Relaxed surfaces of Na3VO4 (Imma)

Miller indices refer to the conventional cell with roughly a = 8.6 Å, b = 7.0 Å, c = 8.1 Å. A slab's termination, or an adsorbate's site, needn't be the most stable one. Unless it was free, the lattice is the bulk crystal's, which may come from another functional.

A (101) slab (12 Na, 16 O and 4 V atoms), relaxed in r2SCAN:
32
Lattice="6.8446 0 0 -3.4223 5.9843 0 0 0 24.5551" pbc="T T F"
Na -0.01 1.687 7.6
Na 3.432 1.687 7.6
O -0.297 3.879 7.603
O 3.719 3.879 7.603
O 1.711 0.337 7.982
V -1.711 4.597 8.239
Na 1.711 4.664 8.19
O 5.133 0.887 8.703
O -1.711 4.413 9.948
Na 1.711 0.636 10.325
V 5.133 0.64 10.399
O 1.711 4.925 10.555
O -0.285 1.33 11.086
O 3.708 1.33 11.086
Na -0.013 3.63 11.172
Na 3.435 3.63 11.172
Na 0.013 1.263 13.383
Na 3.409 1.263 13.383
O 0.285 3.563 13.469
O 3.137 3.563 13.469
O 1.711 5.952 14
Na -1.711 4.256 14.231
V 1.711 4.253 14.156
O 1.711 0.479 14.607
O 1.711 4.006 15.852
V 1.711 0.296 16.316
Na 5.133 0.228 16.365
O -1.711 4.556 16.573
O 0.297 1.014 16.952
O 3.125 1.014 16.952
Na 0.01 3.205 16.955
Na 3.413 3.205 16.955
